Relaxed structures from a DFT study of these cases:
- the reaction Al(acac)* + F* + Hacac(g) → Al(acac)2* + HF(g) at a top Al atom (originally bonded to 5 F) on amorphous AlF3
- the reaction Al(acac)2* + F* → Al vacancy + AlF(acac)2(g) at a top Al atom (originally bonded to 5 F) on amorphous AlF3
- the reaction Al* + 3 F* → Al vacancy + AlF3(g) at a top Al atom (originally bonded to 5 F) on amorphous AlF3
- the reaction Al* + 3 F* + 2 Hacac(g) → Al vacancy + AlF(acac)2(g) + 2 HF(g) at a top Al atom (originally bonded to 5 F) on amorphous AlF3
- the reaction Al(acac)* + F* + Sn(acac)2(g) → Al(acac)2* + SnF(acac)(g) at a top Al atom (originally bonded to 5 F) on amorphous AlF3
- the reaction Al* + 3 F* + 2 Sn(acac)2(g) → Al vacancy + AlF(acac)2(g) + 2 SnF(acac)(g) at a top Al atom (originally bonded to 5 F) on amorphous AlF3
- a top Al atom (originally bonded to 5 F) carrying 1 acac (the surface has 1 F fewer) on amorphous AlF3
- a top Al atom (originally bonded to 5 F) carrying 2 acac (the surface has 2 F fewer) on amorphous AlF3

They can include metastable forms and reference structures, such as a clean host or a free molecule. Learned potentials proposed many of the starting structures, and made any amorphous part.

A slab (Al26C10F76H14O4), relaxed in r2SCAN+rVV10 with the first 46 atoms held:
130
Lattice="11.8 0 0 0 11.8 0 0 0 30" pbc="T T F"
F 4.232 4.825 6
F 7.532 1.779 6.13
F 10.342 5.325 6.443
F 2.016 9.974 6.829
F 7.903 9.888 6.899
Al 4.697 4.267 7.444
F 6.122 3.341 7.53
Al 11.364 5.458 7.707
F 3.71 11.646 7.723
Al 7.35 1.844 7.753
F 1.009 4.67 7.779
F 11.747 7.155 7.963
F 8.115 0.281 8.149
F 3.412 3.431 8.271
Al 2.283 10.611 8.316
F 5.844 1.202 8.478
F 8.47 3.032 8.482
Al 7.776 10.323 8.475
F 5.192 5.487 8.572
F 8.336 5.902 8.649
F 10.634 9.55 8.709
F 6.002 10.549 8.81
F 1.229 0.101 8.916
F 10.462 4.67 9.047
F 7.917 8.578 9.028
F 1.334 9.37 9.172
Al 4.735 11.797 9.189
F 10.519 0.716 9.45
Al 11.653 8.364 9.37
F 3.644 1.397 9.634
Al 8.75 4.389 9.651
F 3.485 10.546 9.693
F 10.215 7.314 9.765
F 1.349 2.265 10.023
F 6.98 4.283 10.031
F 1.316 7.132 9.981
Al 8.42 7.184 9.966
Al 3.026 3.008 10.056
Al 0.193 0.911 10.197
F 8.186 10.702 10.195
F 4.612 3.821 10.345
F 2.213 4.594 10.252
F 6.625 6.798 10.317
F 7.722 1.379 10.414
Al 5.566 5.362 10.387
F 4.015 6.357 10.532
F 5.318 0.19 10.881
F 8.824 5.686 10.913
F 9.307 3.314 10.955
F 11.483 8.999 11.091
Al 2.287 6.199 11.185
F 0.577 11.407 11.317
Al 8.427 0.202 11.37
F 11.222 1.879 11.505
F 8.577 8.196 11.464
F 3.245 2.448 11.757
F 9.944 11.133 11.774
F 0.663 5.911 11.902
F 5.278 9.787 12.061
F 5.896 5.09 12.157
F 2.444 7.627 12.272
Al 11.432 10.223 12.366
Al 10.05 2.788 12.511
F 7.113 11.58 12.491
F 8.982 1.386 12.603
F 11.004 4.249 12.581
F 2.963 5.187 12.589
F 5.341 7.376 12.649
Al 5.281 11.498 12.602
F 3.432 11.694 12.592
F 10.153 6.719 12.835
F 1.35 1.688 12.984
F 1.121 9.546 13.056
F 7.707 6.601 13.199
Al 8.872 7.971 13.219
Al 3.157 1.568 13.306
F 10.178 9.253 13.259
F 4.997 1.307 13.422
Al 11.536 5.733 13.402
F 8.857 3.727 13.515
F 7.385 9.026 13.501
Al 5.508 8.873 13.618
Al 6.069 6.063 13.678
F 11.571 11.448 13.755
F 10.964 2.184 13.988
F 0.426 7.258 14.002
Al 2.039 8.238 13.985
F 3.752 8.923 13.971
F 3.208 3.131 14.13
F 1.061 4.79 14.193
F 5.512 10.616 14.208
Al 0.524 1.076 14.449
Al 2.902 4.937 14.43
F 4.697 5.249 14.39
F 2.738 6.72 14.629
F 7.067 4.915 14.708
F 2.341 0.781 14.766
F 5.908 7.546 14.848
O 10.365 5.234 15.018
O 9.209 7.676 15.012
Al 8.699 4.385 15.159
F 1.643 8.97 15.459
H 9.669 10.071 15.707
O 8.765 2.719 15.815
C 10.075 7.979 15.882
H 11.393 9.609 15.926
F 0.118 1.091 16.062
F 2.793 4.633 16.092
C 10.896 5.668 16.203
C 10.354 9.399 16.216
H 8.129 0.301 16.51
C 10.803 6.974 16.578
H 0.88 4.627 16.676
H 11.224 3.653 16.809
O 8.389 5.123 16.805
H 9.809 0.6 16.951
C 8.59 2.3 17.02
C 11.625 4.652 16.989
C 8.772 0.838 17.211
H 10.308 9.549 17.297
H 11.383 7.284 17.437
C 8.155 4.528 17.915
C 8.268 3.147 18.078
H 11.605 4.889 18.052
H 8.563 0.526 18.231
H 6.788 5.874 18.782
C 7.746 5.415 19.04
H 8.093 2.719 19.053
H 8.469 6.226 19.142
H 7.649 4.878 19.98

A slab (Al26C10F76H14O4), relaxed in r2SCAN+rVV10 with the first 46 atoms held:
130
Lattice="11.8 0 0 0 11.8 0 0 0 30" pbc="T T F"
F 4.232 4.825 6
F 7.532 1.779 6.13
F 10.342 5.325 6.443
F 2.016 9.974 6.829
F 7.903 9.888 6.899
Al 4.697 4.267 7.444
F 6.122 3.341 7.53
Al 11.364 5.458 7.707
F 3.71 11.646 7.723
Al 7.35 1.844 7.753
F 1.009 4.67 7.779
F 11.747 7.155 7.963
F 8.115 0.281 8.149
F 3.412 3.431 8.271
Al 2.283 10.611 8.316
F 5.844 1.202 8.478
F 8.47 3.032 8.482
Al 7.776 10.323 8.475
F 5.192 5.487 8.572
F 8.336 5.902 8.649
F 10.634 9.55 8.709
F 6.002 10.549 8.81
F 1.229 0.101 8.916
F 10.462 4.67 9.047
F 7.917 8.578 9.028
F 1.334 9.37 9.172
Al 4.735 11.797 9.189
F 10.519 0.716 9.45
Al 11.653 8.364 9.37
F 3.644 1.397 9.634
Al 8.75 4.389 9.651
F 3.485 10.546 9.693
F 10.215 7.314 9.765
F 1.349 2.265 10.023
F 6.98 4.283 10.031
F 1.316 7.132 9.981
Al 8.42 7.184 9.966
Al 3.026 3.008 10.056
Al 0.193 0.911 10.197
F 8.186 10.702 10.195
F 4.612 3.821 10.345
F 2.213 4.594 10.252
F 6.625 6.798 10.317
F 7.722 1.379 10.414
Al 5.566 5.362 10.387
F 4.015 6.357 10.532
F 5.328 0.175 10.876
F 8.814 5.685 10.918
F 9.325 3.32 10.96
F 11.495 9.004 11.084
Al 2.282 6.198 11.19
F 0.602 11.411 11.31
Al 8.44 0.209 11.366
F 11.244 1.877 11.509
F 8.528 8.148 11.504
F 9.97 11.153 11.738
F 3.25 2.456 11.757
F 0.668 5.935 11.927
F 5.867 5.091 12.136
F 5.312 9.772 12.1
F 2.456 7.633 12.265
Al 11.443 10.24 12.353
Al 10.085 2.784 12.524
F 7.129 11.573 12.487
F 9.002 1.386 12.594
F 11.034 4.254 12.58
F 2.971 5.2 12.605
Al 5.297 11.506 12.6
F 3.455 11.7 12.587
F 10.155 6.737 12.824
F 5.437 7.346 12.829
F 1.371 1.705 13.004
F 1.127 9.55 13.049
F 10.179 9.284 13.215
Al 3.179 1.582 13.312
Al 8.897 7.98 13.256
F 5.018 1.324 13.403
Al 11.522 5.744 13.428
F 7.763 6.527 13.405
F 8.929 3.694 13.543
F 7.39 8.996 13.542
Al 6.106 5.922 13.694
Al 5.523 8.907 13.686
F 11.597 11.454 13.742
F 3.746 8.947 13.939
F 10.984 2.17 14.002
F 0.42 7.281 14.017
Al 2.029 8.248 13.964
F 3.234 3.155 14.133
F 1.057 4.807 14.207
F 5.522 10.656 14.231
F 6.911 4.502 14.417
Al 2.881 4.949 14.449
Al 0.549 1.074 14.465
F 4.672 5.325 14.461
F 2.726 6.744 14.637
F 2.393 0.776 14.758
O 10.337 5.309 14.999
O 9.313 7.841 15.02
Al 8.601 4.505 15.088
O 5.901 7.679 15.119
F 1.697 8.984 15.459
H 9.757 10.163 15.918
C 10.125 8.055 15.956
H 11.469 9.653 16.04
F 0.201 1.07 16.079
F 2.771 4.654 16.108
O 7.887 5.857 16.102
F 8.725 3.252 16.17
C 10.836 5.685 16.216
C 5.652 7.758 16.401
C 10.44 9.446 16.367
H 4.952 9.773 16.408
H 3.682 8.573 16.46
H 0.717 4.458 16.59
C 10.759 6.977 16.645
C 4.685 8.803 16.835
H 10.962 3.676 16.886
C 11.506 4.618 16.988
C 7.253 5.985 17.198
C 6.22 6.923 17.354
H 10.446 9.546 17.454
H 11.292 7.222 17.555
H 4.651 8.889 17.917
H 11.608 4.895 18.035
H 7.504 4.088 18.092
C 7.664 5.136 18.354
H 5.83 7.034 18.355
H 8.738 5.246 18.52
H 7.119 5.38 19.262

A slab (Al26C10F76H14O4), relaxed in r2SCAN+rVV10 with the first 46 atoms held:
130
Lattice="11.8 0 0 0 11.8 0 0 0 30" pbc="T T F"
F 4.232 4.825 6
F 7.532 1.779 6.13
F 10.342 5.325 6.443
F 2.016 9.974 6.829
F 7.903 9.888 6.899
Al 4.697 4.267 7.444
F 6.122 3.341 7.53
Al 11.364 5.458 7.707
F 3.71 11.646 7.723
Al 7.35 1.844 7.753
F 1.009 4.67 7.779
F 11.747 7.155 7.963
F 8.115 0.281 8.149
F 3.412 3.431 8.271
Al 2.283 10.611 8.316
F 5.844 1.202 8.478
F 8.47 3.032 8.482
Al 7.776 10.323 8.475
F 5.192 5.487 8.572
F 8.336 5.902 8.649
F 10.634 9.55 8.709
F 6.002 10.549 8.81
F 1.229 0.101 8.916
F 10.462 4.67 9.047
F 7.917 8.578 9.028
F 1.334 9.37 9.172
Al 4.735 11.797 9.189
F 10.519 0.716 9.45
Al 11.653 8.364 9.37
F 3.644 1.397 9.634
Al 8.75 4.389 9.651
F 3.485 10.546 9.693
F 10.215 7.314 9.765
F 1.349 2.265 10.023
F 6.98 4.283 10.031
F 1.316 7.132 9.981
Al 8.42 7.184 9.966
Al 3.026 3.008 10.056
Al 0.193 0.911 10.197
F 8.186 10.702 10.195
F 4.612 3.821 10.345
F 2.213 4.594 10.252
F 6.625 6.798 10.317
F 7.722 1.379 10.414
Al 5.566 5.362 10.387
F 4.015 6.357 10.532
F 5.314 0.184 10.882
F 8.832 5.689 10.905
F 9.305 3.331 11.002
Al 2.278 6.212 11.137
F 11.514 8.98 11.081
F 0.601 11.393 11.304
Al 8.439 0.199 11.365
F 8.601 8.228 11.436
F 11.238 1.866 11.52
F 9.971 11.126 11.739
F 3.259 2.488 11.799
F 0.723 5.88 11.976
F 5.234 9.763 12.06
F 5.881 5.068 12.159
F 2.479 7.541 12.338
F 3.066 5.124 12.436
Al 11.449 10.2 12.354
F 7.107 11.573 12.481
F 9.006 1.352 12.601
Al 10.067 2.77 12.565
F 11.069 4.206 12.596
Al 5.284 11.474 12.597
F 3.436 11.701 12.579
F 5.316 7.323 12.67
F 10.214 6.795 12.784
F 1.393 1.687 13.015
F 7.713 6.634 13.066
F 1.128 9.471 13.064
Al 8.883 7.979 13.21
F 10.187 9.267 13.233
Al 3.185 1.557 13.322
F 4.997 1.307 13.436
F 7.346 9.04 13.441
Al 11.488 5.722 13.457
Al 5.515 8.833 13.61
F 8.964 3.558 13.718
Al 6.162 6.033 13.689
F 11.632 11.405 13.721
F 11.011 2.096 14.014
Al 2.036 8.194 14.035
F 3.758 8.84 14.01
Al 2.956 4.947 14.128
F 0.477 7.187 14.095
F 1.189 4.738 14.246
F 5.483 10.599 14.2
F 3.206 3.178 14.26
F 4.701 5.19 14.407
Al 0.559 1.013 14.458
F 7.173 4.97 14.643
F 2.771 6.583 14.724
F 2.423 0.791 14.782
F 10.356 5.314 14.76
F 5.942 7.514 14.842
O 9.032 7.735 15
Al 8.79 4.279 15.396
H 9.543 10.286 15.396
F 1.696 8.915 15.51
H 11.125 9.543 15.684
H 6.658 0.374 15.819
O 7.664 2.879 15.844
F 0.222 0.909 16.071
C 9.492 8.248 16.074
C 10.096 9.617 16.055
O 10.153 3.514 16.416
C 7.825 1.92 16.671
O 8.462 5.52 16.658
C 6.699 0.941 16.753
H 5.751 1.475 16.836
H 10.144 10.044 17.055
C 10.08 2.597 17.301
C 9.456 7.568 17.299
C 8.971 1.76 17.449
C 8.943 6.295 17.543
H 6.812 0.245 17.581
H 0.346 2.83 17.756
H 9.013 0.957 18.17
C 11.237 2.486 18.242
H 9.839 8.105 18.154
H 11.371 1.466 18.595
H 9.335 4.799 18.999
C 8.876 5.788 18.953
H 11.044 3.128 19.108
H 7.826 5.659 19.225
H 9.354 6.454 19.667
